Relaxed structures from a DFT study of Ta(CO)3 adsorbed on Al-terminated Al3Ta(110)

They can include metastable forms and reference structures, such as a clean host or a free molecule. Learned potentials proposed many of the starting structures, and made any amorphous part.

A slab (Al66C3O3Ta19), relaxed in rev-vdW-DF2 with the first 48 atoms held:
91
Lattice="10.8783 0 0 -2.7196 12.8247 0 0 0 25" pbc="T T F"
Al 1.36 2.138 6
Al 4.079 2.138 6
Al 6.799 2.138 6
Al 9.518 2.138 6
Al -1.36 6.412 6
Al 1.36 6.412 6
Al 4.079 6.412 6
Al 6.799 6.412 6
Al -1.36 10.687 6
Al 1.36 10.687 6
Al 4.079 10.687 6
Al 6.799 10.687 6
Al 0 0 7.36
Ta 2.72 0 7.36
Al 5.439 0 7.36
Ta 8.159 0 7.36
Ta 0 4.275 7.36
Al 2.72 4.275 7.36
Ta 5.439 4.275 7.36
Al 8.159 4.275 7.36
Al 0 8.55 7.36
Ta 2.72 8.55 7.36
Al 5.439 8.55 7.36
Ta 8.159 8.55 7.36
Al 1.36 2.138 8.72
Al 4.079 2.138 8.72
Al 6.799 2.138 8.72
Al 9.518 2.138 8.72
Al -1.36 6.412 8.72
Al 1.36 6.412 8.72
Al 4.079 6.412 8.72
Al 6.799 6.412 8.72
Al -1.36 10.687 8.72
Al 1.36 10.687 8.72
Al 4.079 10.687 8.72
Al 6.799 10.687 8.72
Ta 0 0 10.079
Al 2.72 0 10.079
Ta 5.439 0 10.079
Al 8.159 0 10.079
Al 0 4.275 10.079
Ta 2.72 4.275 10.079
Al 5.439 4.275 10.079
Ta 8.159 4.275 10.079
Ta 0 8.55 10.079
Al 2.72 8.55 10.079
Ta 5.439 8.55 10.079
Al 8.159 8.55 10.079
Al 1.358 2.133 11.406
Al 4.077 2.142 11.409
Al 6.8 2.147 11.443
Al 9.515 2.135 11.435
Al -1.355 6.409 11.413
Al 1.367 6.414 11.415
Al 4.085 6.414 11.416
Al 6.802 6.412 11.416
Al -1.362 10.692 11.407
Al 1.357 10.683 11.407
Al 4.08 10.679 11.442
Al 6.795 10.69 11.432
Ta 8.139 0 12.678
Ta 2.715 0 12.78
Ta 0.012 4.262 12.793
Ta 5.453 4.269 12.802
Ta 2.731 8.561 12.8
Ta 8.169 8.557 12.797
Al 5.431 0.002 12.932
Al 2.735 4.279 13.002
Al 8.162 4.259 13.002
Al 0.015 8.547 12.999
Al 5.442 8.569 13.012
Al 10.869 0.002 13.061
Al 1.408 2.142 14.052
Al 4.102 2.132 14.056
Al -1.342 6.41 14.056
Al 1.375 6.415 14.055
Al 4.094 6.412 14.06
Al 6.814 6.414 14.059
Al -1.315 10.684 14.053
Al 1.378 10.694 14.052
Al 4.096 10.731 14.147
Al 6.824 2.098 14.155
Al 9.573 2.214 14.166
Al 6.857 10.615 14.162
Ta 8.504 0 15.409
C 6.729 0.052 16.472
C 9.481 1.296 16.713
C 6.515 11.399 16.74
O 5.706 0.07 17.032
O 10.034 1.941 17.512
O 6.919 10.668 17.554

A slab (Al66C3O3Ta19), relaxed in rev-vdW-DF2 with the first 48 atoms held:
91
Lattice="10.8783 0 0 -2.7196 12.8247 0 0 0 25" pbc="T T F"
Al 1.36 2.138 6
Al 4.079 2.138 6
Al 6.799 2.138 6
Al 9.518 2.138 6
Al -1.36 6.412 6
Al 1.36 6.412 6
Al 4.079 6.412 6
Al 6.799 6.412 6
Al -1.36 10.687 6
Al 1.36 10.687 6
Al 4.079 10.687 6
Al 6.799 10.687 6
Al 0 0 7.36
Ta 2.72 0 7.36
Al 5.439 0 7.36
Ta 8.159 0 7.36
Ta 0 4.275 7.36
Al 2.72 4.275 7.36
Ta 5.439 4.275 7.36
Al 8.159 4.275 7.36
Al 0 8.55 7.36
Ta 2.72 8.55 7.36
Al 5.439 8.55 7.36
Ta 8.159 8.55 7.36
Al 1.36 2.138 8.72
Al 4.079 2.138 8.72
Al 6.799 2.138 8.72
Al 9.518 2.138 8.72
Al -1.36 6.412 8.72
Al 1.36 6.412 8.72
Al 4.079 6.412 8.72
Al 6.799 6.412 8.72
Al -1.36 10.687 8.72
Al 1.36 10.687 8.72
Al 4.079 10.687 8.72
Al 6.799 10.687 8.72
Ta 0 0 10.079
Al 2.72 0 10.079
Ta 5.439 0 10.079
Al 8.159 0 10.079
Al 0 4.275 10.079
Ta 2.72 4.275 10.079
Al 5.439 4.275 10.079
Ta 8.159 4.275 10.079
Ta 0 8.55 10.079
Al 2.72 8.55 10.079
Ta 5.439 8.55 10.079
Al 8.159 8.55 10.079
Al 1.358 2.127 11.404
Al 4.076 2.142 11.412
Al 6.796 2.15 11.431
Al 9.512 2.135 11.425
Al -1.35 6.411 11.414
Al 1.366 6.414 11.415
Al 4.082 6.406 11.413
Al 6.803 6.41 11.415
Al 1.357 10.687 11.414
Al 4.082 10.68 11.433
Al 6.795 10.689 11.421
Al -1.363 10.697 11.452
Ta 8.132 0.004 12.701
Ta 2.727 0 12.778
Ta 0.017 4.255 12.795
Ta 5.45 4.277 12.796
Ta 2.73 8.551 12.795
Ta 8.175 8.564 12.784
Al 5.437 0.003 12.941
Al 5.431 8.517 12.944
Al 2.738 4.278 12.994
Al 8.162 4.264 13.009
Al 0.015 8.571 13.044
Al 8.157 12.786 13.013
Al 1.416 2.129 14.045
Al 4.112 2.127 14.054
Al 6.821 2.093 14.105
Al 9.574 2.221 14.139
Al -1.342 6.413 14.056
Al 1.37 6.412 14.054
Al 4.097 6.408 14.063
Al 6.832 6.421 14.06
Al 6.825 10.448 14.142
Al 1.413 10.709 14.057
Al 4.12 10.744 14.112
Al -1.266 10.702 14.242
Ta 6.148 12.682 15.414
C 7.805 11.707 15.861
O -1.923 11.224 15.995
C 9.533 1.286 16.793
C 4.893 12 16.95
O 9.936 1.999 17.616
O 4.207 11.632 17.808

A slab (Al66C3O3Ta19), relaxed in rev-vdW-DF2 with the first 48 atoms held:
91
Lattice="10.8783 0 0 -2.7196 12.8247 0 0 0 25" pbc="T T F"
Al 1.36 2.138 6
Al 4.079 2.138 6
Al 6.799 2.138 6
Al 9.518 2.138 6
Al -1.36 6.412 6
Al 1.36 6.412 6
Al 4.079 6.412 6
Al 6.799 6.412 6
Al -1.36 10.687 6
Al 1.36 10.687 6
Al 4.079 10.687 6
Al 6.799 10.687 6
Al 0 0 7.36
Ta 2.72 0 7.36
Al 5.439 0 7.36
Ta 8.159 0 7.36
Ta 0 4.275 7.36
Al 2.72 4.275 7.36
Ta 5.439 4.275 7.36
Al 8.159 4.275 7.36
Al 0 8.55 7.36
Ta 2.72 8.55 7.36
Al 5.439 8.55 7.36
Ta 8.159 8.55 7.36
Al 1.36 2.138 8.72
Al 4.079 2.138 8.72
Al 6.799 2.138 8.72
Al 9.518 2.138 8.72
Al -1.36 6.412 8.72
Al 1.36 6.412 8.72
Al 4.079 6.412 8.72
Al 6.799 6.412 8.72
Al -1.36 10.687 8.72
Al 1.36 10.687 8.72
Al 4.079 10.687 8.72
Al 6.799 10.687 8.72
Ta 0 0 10.079
Al 2.72 0 10.079
Ta 5.439 0 10.079
Al 8.159 0 10.079
Al 0 4.275 10.079
Ta 2.72 4.275 10.079
Al 5.439 4.275 10.079
Ta 8.159 4.275 10.079
Ta 0 8.55 10.079
Al 2.72 8.55 10.079
Ta 5.439 8.55 10.079
Al 8.159 8.55 10.079
Al 1.361 2.136 11.416
Al 4.077 2.133 11.414
Al 6.799 2.137 11.409
Al 9.521 2.141 11.414
Al 1.369 6.401 11.437
Al 4.082 6.417 11.409
Al 6.796 6.417 11.41
Al 9.51 6.402 11.433
Al -1.368 10.697 11.444
Al 1.367 10.695 11.445
Al 4.082 10.681 11.41
Al 6.796 10.682 11.41
Al -0.002 8.537 12.736
Ta 2.721 0.016 12.778
Ta 8.158 0.005 12.787
Ta 0 4.269 12.779
Ta 5.443 4.271 12.791
Ta 8.14 8.549 12.791
Ta 2.734 8.551 12.794
Al 2.715 4.292 13.013
Al 8.166 4.29 13.017
Al 5.438 8.556 13.025
Al -2.711 12.81 13.023
Al 2.712 12.811 13.02
Al 4.074 2.139 14.049
Al 6.802 2.137 14.044
Al 9.524 2.141 14.05
Al 4.093 6.417 14.046
Al 6.786 6.417 14.045
Al 6.793 10.691 14.049
Al 1.36 2.143 14.053
Al -1.339 6.424 14.135
Al 1.35 6.417 14.141
Al -1.34 10.668 14.149
Al 4.09 10.694 14.05
Al 1.347 10.675 14.157
Ta 0.007 8.536 15.363
C -0.072 6.897 16.622
C 1.606 9.045 16.568
C -1.489 9.21 16.622
O 2.511 9.301 17.255
O 8.544 9.562 17.343
O -0.114 6.017 17.387

A slab (Al66C3O3Ta19), relaxed in rev-vdW-DF2 with the first 48 atoms held:
91
Lattice="10.8783 0 0 -2.7196 12.8247 0 0 0 25" pbc="T T F"
Al 1.36 2.138 6
Al 4.079 2.138 6
Al 6.799 2.138 6
Al 9.518 2.138 6
Al -1.36 6.412 6
Al 1.36 6.412 6
Al 4.079 6.412 6
Al 6.799 6.412 6
Al -1.36 10.687 6
Al 1.36 10.687 6
Al 4.079 10.687 6
Al 6.799 10.687 6
Al 0 0 7.36
Ta 2.72 0 7.36
Al 5.439 0 7.36
Ta 8.159 0 7.36
Ta 0 4.275 7.36
Al 2.72 4.275 7.36
Ta 5.439 4.275 7.36
Al 8.159 4.275 7.36
Al 0 8.55 7.36
Ta 2.72 8.55 7.36
Al 5.439 8.55 7.36
Ta 8.159 8.55 7.36
Al 1.36 2.138 8.72
Al 4.079 2.138 8.72
Al 6.799 2.138 8.72
Al 9.518 2.138 8.72
Al -1.36 6.412 8.72
Al 1.36 6.412 8.72
Al 4.079 6.412 8.72
Al 6.799 6.412 8.72
Al -1.36 10.687 8.72
Al 1.36 10.687 8.72
Al 4.079 10.687 8.72
Al 6.799 10.687 8.72
Ta 0 0 10.079
Al 2.72 0 10.079
Ta 5.439 0 10.079
Al 8.159 0 10.079
Al 0 4.275 10.079
Ta 2.72 4.275 10.079
Al 5.439 4.275 10.079
Ta 8.159 4.275 10.079
Ta 0 8.55 10.079
Al 2.72 8.55 10.079
Ta 5.439 8.55 10.079
Al 8.159 8.55 10.079
Al 1.359 2.138 11.409
Al 4.082 2.142 11.414
Al 6.798 2.139 11.416
Al 9.516 2.134 11.414
Al -1.357 6.418 11.41
Al 1.357 6.418 11.41
Al 4.072 6.404 11.445
Al 6.807 6.403 11.444
Al -1.357 10.683 11.41
Al 1.357 10.682 11.409
Al 4.07 10.699 11.437
Al 6.808 10.698 11.433
Al 5.441 8.562 12.736
Ta 2.716 0.004 12.791
Ta 8.159 0.006 12.779
Ta 0.001 4.27 12.787
Ta 5.438 4.259 12.778
Ta 2.705 8.549 12.794
Ta 8.177 8.551 12.791
Al 2.727 4.289 13.021
Al 8.15 4.289 13.023
Al 0.001 8.543 13.025
Al 2.725 12.808 13.014
Al 8.151 12.809 13.017
Al 1.357 2.138 14.044
Al 4.085 2.135 14.049
Al 9.513 2.134 14.05
Al -1.353 6.409 14.049
Al -1.347 10.682 14.045
Al 1.346 10.682 14.046
Al 6.799 2.132 14.053
Al 1.35 6.406 14.05
Al 6.78 6.432 14.15
Al 4.09 10.682 14.141
Al 6.778 10.676 14.136
Al 4.092 6.425 14.157
Ta 5.434 8.563 15.364
C 6.932 7.893 16.621
C 3.837 8.052 16.57
C 5.509 10.203 16.622
O 7.778 7.543 17.342
O 2.933 7.794 17.259
O 5.549 11.083 17.387

A slab (Al66C3O3Ta19), relaxed in rev-vdW-DF2 with the first 48 atoms held:
91
Lattice="10.8783 0 0 -2.7196 12.8247 0 0 0 25" pbc="T T F"
Al 1.36 2.138 6
Al 4.079 2.138 6
Al 6.799 2.138 6
Al 9.518 2.138 6
Al -1.36 6.412 6
Al 1.36 6.412 6
Al 4.079 6.412 6
Al 6.799 6.412 6
Al -1.36 10.687 6
Al 1.36 10.687 6
Al 4.079 10.687 6
Al 6.799 10.687 6
Al 0 0 7.36
Ta 2.72 0 7.36
Al 5.439 0 7.36
Ta 8.159 0 7.36
Ta 0 4.275 7.36
Al 2.72 4.275 7.36
Ta 5.439 4.275 7.36
Al 8.159 4.275 7.36
Al 0 8.55 7.36
Ta 2.72 8.55 7.36
Al 5.439 8.55 7.36
Ta 8.159 8.55 7.36
Al 1.36 2.138 8.72
Al 4.079 2.138 8.72
Al 6.799 2.138 8.72
Al 9.518 2.138 8.72
Al -1.36 6.412 8.72
Al 1.36 6.412 8.72
Al 4.079 6.412 8.72
Al 6.799 6.412 8.72
Al -1.36 10.687 8.72
Al 1.36 10.687 8.72
Al 4.079 10.687 8.72
Al 6.799 10.687 8.72
Ta 0 0 10.079
Al 2.72 0 10.079
Ta 5.439 0 10.079
Al 8.159 0 10.079
Al 0 4.275 10.079
Ta 2.72 4.275 10.079
Al 5.439 4.275 10.079
Ta 8.159 4.275 10.079
Ta 0 8.55 10.079
Al 2.72 8.55 10.079
Ta 5.439 8.55 10.079
Al 8.159 8.55 10.079
Al 1.356 2.133 11.41
Al 4.077 2.126 11.431
Al 6.792 2.141 11.425
Al 9.516 2.148 11.405
Al 1.357 6.412 11.415
Al 4.082 6.42 11.434
Al 6.795 6.41 11.421
Al -1.347 10.684 11.413
Al 1.364 10.685 11.416
Al 4.079 10.696 11.415
Al 6.805 10.689 11.413
Al 9.516 6.404 11.45
Ta 5.413 4.272 12.701
Ta 8.174 0.02 12.798
Ta 0.007 4.275 12.779
Ta 2.732 8.55 12.796
Ta 8.175 8.533 12.783
Ta 0.011 12.822 12.794
Al 2.718 4.273 12.941
Al 5.431 8.586 12.949
Al 5.442 0.015 13.005
Al 8.158 4.312 13.014
Al 0.018 8.524 13.038
Al -2.7 12.816 13
Al 9.578 2.145 14.043
Al 1.392 2.147 14.051
Al 6.855 2.052 14.14
Al 4.101 2.183 14.103
Al 1.415 6.391 14.059
Al 4.121 6.357 14.116
Al 6.825 6.647 14.138
Al -1.347 10.677 14.053
Al 1.379 10.683 14.055
Al 4.103 10.699 14.064
Al 6.826 10.68 14.061
Al -1.267 6.397 14.243
Ta 6.154 4.412 15.414
C 7.807 5.391 15.863
O 8.957 5.877 15.998
C 6.834 2.978 16.779
C 4.903 5.075 16.961
O 7.245 2.26 17.594
O 4.22 5.43 17.828
